Relaxed structures from a DFT study of EtSH adsorbed on α-cristobalite SiO2(101) with 4.9 Si-CH3 per nm²

They can include metastable forms and reference structures, such as a clean host or a free molecule. Learned potentials proposed many of the starting structures, and made any amorphous part.

A slab (C10H38O56SSi32), relaxed in r2SCAN+rVV10 with the first 40 atoms held:
137
Lattice="12.8567 0 0 -2.0524 12.6918 0 0 0 30" pbc="T T F"
H 7.08 2.814 5
H 3.353 5.987 5
H -0.375 9.16 5
H 8.755 12.333 5
H 1.73 0.184 5.474
H 10.859 3.357 5.474
H 7.132 6.53 5.474
H 3.405 9.703 5.474
O 5.86 1.102 6.332
O 2.133 4.275 6.332
O 11.262 7.448 6.332
O 7.535 10.621 6.332
Si 6.589 2.542 6.355
Si 2.862 5.715 6.355
Si -0.866 8.888 6.355
Si 8.264 12.061 6.355
Si 2.254 0.294 6.843
O 9.267 0.518 6.773
Si 11.383 3.467 6.843
O 5.539 3.691 6.773
Si 7.656 6.64 6.843
O 1.812 6.864 6.773
Si 3.929 9.813 6.843
O 10.941 10.037 6.773
O 0 2.816 6.898
O 9.129 5.989 6.898
O 5.402 9.162 6.898
O 1.675 12.335 6.898
Si 5.232 0.017 7.345
O 2.383 1.84 7.29
Si 1.505 3.19 7.345
O 11.512 5.013 7.29
Si 10.634 6.363 7.345
O 7.785 8.186 7.29
Si 6.907 9.536 7.345
O 4.058 11.358 7.29
O 7.806 2.577 7.414
O 4.078 5.75 7.414
O 0.351 8.923 7.414
O 9.48 12.096 7.414
Si 9.103 1.72 7.843
Si 5.376 4.892 7.844
Si 1.648 8.066 7.84
Si 10.778 11.239 7.841
O 10.409 2.671 7.865
O 6.68 5.846 7.866
O 2.954 9.018 7.865
O -0.774 12.192 7.865
O 5.279 0.629 8.843
O 1.542 3.805 8.841
O 10.68 6.999 8.834
O 6.953 10.147 8.841
O 8.885 1.129 9.325
O 5.175 4.296 9.33
O 1.431 7.467 9.319
O 10.565 10.643 9.322
Si 4.742 0.358 10.34
Si 1.009 3.533 10.338
O 9.391 5.269 10.292
Si 10.135 6.702 10.323
Si 6.411 9.88 10.336
O 0.265 2.103 10.375
O 5.649 8.457 10.365
O 1.934 11.626 10.364
O 5.386 11.058 10.742
O 10.994 0.595 10.824
Si 9.531 1.28 10.797
O 3.707 1.526 10.756
Si 5.815 4.447 10.804
O -0.026 4.694 10.765
O 3.537 6.933 10.824
Si 2.075 7.618 10.79
O 9.094 7.851 10.777
O -0.182 10.114 10.828
Si -1.648 10.789 10.794
O 7.28 3.776 10.864
O 9.692 2.831 11.232
O 5.949 5.998 11.245
O 2.234 9.168 11.225
O -1.503 12.338 11.24
Si 8.787 4.178 11.333
O 5.947 0.392 11.423
Si 12.481 0.98 11.356
O 2.232 3.58 11.399
O 11.339 6.723 11.408
Si 5.023 7.332 11.351
O 7.621 9.905 11.412
Si 1.309 10.5 11.35
O 8.557 0.533 11.846
Si 3.536 2.717 11.844
O 1.1 6.872 11.836
O 10.24 10.025 11.833
O 4.847 3.679 11.851
Si -0.193 5.891 11.851
Si 8.937 9.059 11.855
Si 5.218 12.235 11.853
C 8.78 4.859 13.044
C 12.386 1.555 13.107
H 7.943 5.554 13.138
C 4.932 7.911 13.1
C 1.236 11.07 13.103
H 11.53 2.223 13.225
H 4.101 8.611 13.208
H 0.416 11.781 13.223
H 9.694 5.409 13.269
H 0.42 2.096 13.427
H 5.84 8.418 13.428
H 2.154 11.562 13.428
C 5.054 11.546 13.549
H 2.486 1.363 13.606
C 3.309 2.075 13.554
C -0.35 5.255 13.573
C 8.763 8.457 13.587
H 4.264 10.798 13.607
H 11.718 4.512 13.676
H 7.944 7.749 13.706
H 12.24 0.706 13.778
H 6.424 2.499 13.849
H 8.647 4.076 13.792
H 4.748 7.069 13.769
H 1.046 10.225 13.768
H 5.992 11.067 13.839
H 4.211 1.569 13.906
H 0.592 4.791 13.874
H 9.683 7.963 13.903
H 3.087 2.896 14.241
H 5.319 4.734 14.269
H -0.556 6.073 14.267
H 8.588 9.3 14.259
H 4.837 12.331 14.277
S 6.884 2.301 15.099
C 5.651 4.805 15.307
H 6.626 5.293 15.317
C 5.722 3.427 15.938
H 4.942 5.435 15.852
H 4.74 2.956 15.973
H 6.095 3.48 16.963

A slab (C10H38O56SSi32), relaxed in r2SCAN+rVV10 with the first 40 atoms held:
137
Lattice="12.8567 0 0 -2.0524 12.6918 0 0 0 30" pbc="T T F"
H 7.08 2.814 5
H 3.353 5.987 5
H -0.375 9.16 5
H 8.755 12.333 5
H 1.73 0.184 5.474
H 10.859 3.357 5.474
H 7.132 6.53 5.474
H 3.405 9.703 5.474
O 5.86 1.102 6.332
O 2.133 4.275 6.332
O 11.262 7.448 6.332
O 7.535 10.621 6.332
Si 6.589 2.542 6.355
Si 2.862 5.715 6.355
Si -0.866 8.888 6.355
Si 8.264 12.061 6.355
Si 2.254 0.294 6.843
O 9.267 0.518 6.773
Si 11.383 3.467 6.843
O 5.539 3.691 6.773
Si 7.656 6.64 6.843
O 1.812 6.864 6.773
Si 3.929 9.813 6.843
O 10.941 10.037 6.773
O 0 2.816 6.898
O 9.129 5.989 6.898
O 5.402 9.162 6.898
O 1.675 12.335 6.898
Si 5.232 0.017 7.345
O 2.383 1.84 7.29
Si 1.505 3.19 7.345
O 11.512 5.013 7.29
Si 10.634 6.363 7.345
O 7.785 8.186 7.29
Si 6.907 9.536 7.345
O 4.058 11.358 7.29
O 7.806 2.577 7.414
O 4.078 5.75 7.414
O 0.351 8.923 7.414
O 9.48 12.096 7.414
Si 9.104 1.719 7.844
Si 5.375 4.893 7.84
Si 1.648 8.066 7.841
Si 10.777 11.239 7.842
O 10.408 2.673 7.866
O 6.681 5.845 7.865
O 2.954 9.019 7.865
O -0.773 12.19 7.865
O 5.269 0.632 8.84
O 1.551 3.826 8.834
O 10.68 6.973 8.841
O 6.954 10.148 8.843
O 8.904 1.123 9.331
O 5.156 4.293 9.319
O 1.436 7.47 9.322
O 10.56 10.648 9.325
Si 4.739 0.36 10.338
O 0.265 2.095 10.29
Si 1.008 3.529 10.323
Si 10.14 6.706 10.337
Si 6.419 9.877 10.341
O 9.382 5.281 10.368
O 5.664 8.452 10.365
O 1.944 11.62 10.376
O 9.114 7.882 10.745
Si 9.543 1.274 10.806
O 3.702 1.519 10.766
O 7.266 3.76 10.817
Si 5.803 4.444 10.788
O -0.034 4.676 10.778
O 3.547 6.941 10.826
Si 2.081 7.615 10.794
O -0.186 10.113 10.821
Si -1.649 10.797 10.796
O 5.383 11.043 10.756
O 11.01 0.604 10.865
O 5.963 5.994 11.223
O 2.225 9.164 11.241
O -1.488 12.348 11.231
Si 12.518 1.004 11.333
O 9.675 2.823 11.251
O 5.963 0.409 11.397
O 2.212 3.549 11.407
Si 8.749 4.158 11.351
O 11.351 6.733 11.411
Si 5.038 7.326 11.35
O 7.625 9.911 11.422
Si 1.3 10.498 11.356
O 4.83 3.697 11.835
O 1.114 6.85 11.833
O 10.235 10.05 11.845
Si 5.211 12.235 11.844
O 8.578 0.502 11.853
Si 3.537 2.717 11.852
Si -0.19 5.885 11.855
Si 8.947 9.061 11.854
C 12.515 1.685 13.043
H 11.68 2.382 13.139
C 8.644 4.738 13.098
C 4.965 7.894 13.104
C 1.202 11.073 13.107
H 7.84 5.471 13.187
H 4.133 8.59 13.229
H 0.348 11.744 13.222
H 0.573 2.234 13.266
H 5.876 8.4 13.424
H 2.093 11.61 13.43
H 9.563 5.207 13.45
C 3.381 2.084 13.574
C -0.366 5.285 13.587
H 7.982 7.639 13.615
C 8.783 8.376 13.551
H 4.162 10.871 13.597
C 4.978 11.592 13.553
H 2.592 1.341 13.68
H 11.672 4.576 13.706
H 12.382 0.902 13.791
H 8.409 3.903 13.76
H 4.793 7.045 13.769
H 9.716 7.882 13.834
H 1.051 10.224 13.777
H 8.1 12.024 13.821
H 4.324 1.621 13.875
H 0.555 4.79 13.905
H 5.882 11.094 13.913
H 9.106 1.606 14.242
H 4.742 12.41 14.238
H 3.176 2.903 14.268
H -0.542 6.128 14.259
H 8.581 9.163 14.279
S 8.559 11.827 15.072
C 9.428 1.663 15.284
H 10.411 2.135 15.309
H 8.724 2.302 15.825
C 9.467 0.281 15.907
H 6.423 12.521 15.931
H 9.832 0.32 16.935

A slab (C10H38O56SSi32), relaxed in r2SCAN+rVV10 with the first 40 atoms held:
137
Lattice="12.8567 0 0 -2.0524 12.6918 0 0 0 30" pbc="T T F"
H 7.08 2.814 5
H 3.353 5.987 5
H -0.375 9.16 5
H 8.755 12.333 5
H 1.73 0.184 5.474
H 10.859 3.357 5.474
H 7.132 6.53 5.474
H 3.405 9.703 5.474
O 5.86 1.102 6.332
O 2.133 4.275 6.332
O 11.262 7.448 6.332
O 7.535 10.621 6.332
Si 6.589 2.542 6.355
Si 2.862 5.715 6.355
Si -0.866 8.888 6.355
Si 8.264 12.061 6.355
Si 2.254 0.294 6.843
O 9.267 0.518 6.773
Si 11.383 3.467 6.843
O 5.539 3.691 6.773
Si 7.656 6.64 6.843
O 1.812 6.864 6.773
Si 3.929 9.813 6.843
O 10.941 10.037 6.773
O 0 2.816 6.898
O 9.129 5.989 6.898
O 5.402 9.162 6.898
O 1.675 12.335 6.898
Si 5.232 0.017 7.345
O 2.383 1.84 7.29
Si 1.505 3.19 7.345
O 11.512 5.013 7.29
Si 10.634 6.363 7.345
O 7.785 8.186 7.29
Si 6.907 9.536 7.345
O 4.058 11.358 7.29
O 7.806 2.577 7.414
O 4.078 5.75 7.414
O 0.351 8.923 7.414
O 9.48 12.096 7.414
Si 9.103 1.72 7.842
Si 5.375 4.892 7.839
Si 1.649 8.066 7.844
Si 10.777 11.239 7.84
O 10.408 2.672 7.865
O 6.68 5.845 7.865
O 2.954 9.018 7.865
O -0.774 12.192 7.865
O 5.272 0.638 8.839
O 1.556 3.8 8.842
O 10.673 6.979 8.841
O 6.955 10.157 8.839
O 8.889 1.126 9.325
O 5.157 4.29 9.317
O 1.444 7.479 9.332
O 10.565 10.635 9.318
Si 4.735 0.367 10.337
Si 1.013 3.545 10.338
Si 10.14 6.715 10.341
O 5.646 8.465 10.341
Si 6.411 9.887 10.333
O 1.93 11.631 10.35
O 0.244 2.128 10.38
O 9.39 5.288 10.375
O -0.008 4.731 10.731
O 10.997 0.595 10.83
Si 9.534 1.277 10.796
O 3.707 1.535 10.769
O 7.272 3.767 10.817
Si 5.81 4.45 10.783
Si 2.081 7.634 10.807
O 9.108 7.881 10.764
O -0.183 10.114 10.83
Si -1.645 10.797 10.787
O 5.381 11.055 10.755
O 3.543 6.95 10.861
O 9.688 2.829 11.233
O 5.969 6.006 11.2
O -1.488 12.352 11.204
Si 5.048 7.338 11.34
O 2.228 9.182 11.255
O 5.946 0.396 11.411
Si 12.487 0.984 11.351
O 2.22 3.575 11.418
Si 8.758 4.158 11.352
O 11.356 6.756 11.41
O 7.614 9.907 11.417
Si 1.303 10.52 11.354
O 8.561 0.528 11.843
O 4.837 3.713 11.839
Si -0.19 5.898 11.846
O 10.233 10.059 11.837
Si 3.543 2.733 11.856
O 1.11 6.88 11.859
Si 8.943 9.076 11.854
Si 5.212 12.243 11.851
C 12.416 1.519 13.115
C 8.657 4.728 13.104
C 5.038 7.904 13.098
C 1.218 11.146 13.084
H 7.825 5.428 13.21
H 0.389 11.853 13.165
H 11.585 2.213 13.259
H 4.131 8.472 13.315
H 5.892 8.54 13.335
H 0.471 2.019 13.442
H 9.562 5.235 13.441
H 2.128 11.664 13.388
C -0.384 5.195 13.533
C 3.378 2.109 13.579
H 11.64 4.492 13.576
C 8.784 8.439 13.574
H 4.239 10.849 13.645
C 5.032 11.592 13.564
H 2.585 1.369 13.684
H 7.985 7.704 13.675
H 12.248 0.656 13.762
H 8.47 3.882 13.768
H 0.523 4.654 13.808
H 5.066 7.039 13.765
H 1.043 10.336 13.795
H 4.314 1.641 13.892
H 9.72 7.963 13.876
H 5.967 11.124 13.88
H 1.653 7.713 14.086
H 3.169 2.933 14.265
H 3.037 5.639 14.273
H -0.542 5.974 14.281
H 8.587 9.257 14.27
H 4.812 12.402 14.264
C 3.013 5.611 15.365
S 1.541 7.988 15.399
H 2.131 5.044 15.667
H 3.903 5.077 15.708
H 3.89 7.562 15.703
C 2.98 7.012 15.944
H 2.894 6.985 17.032
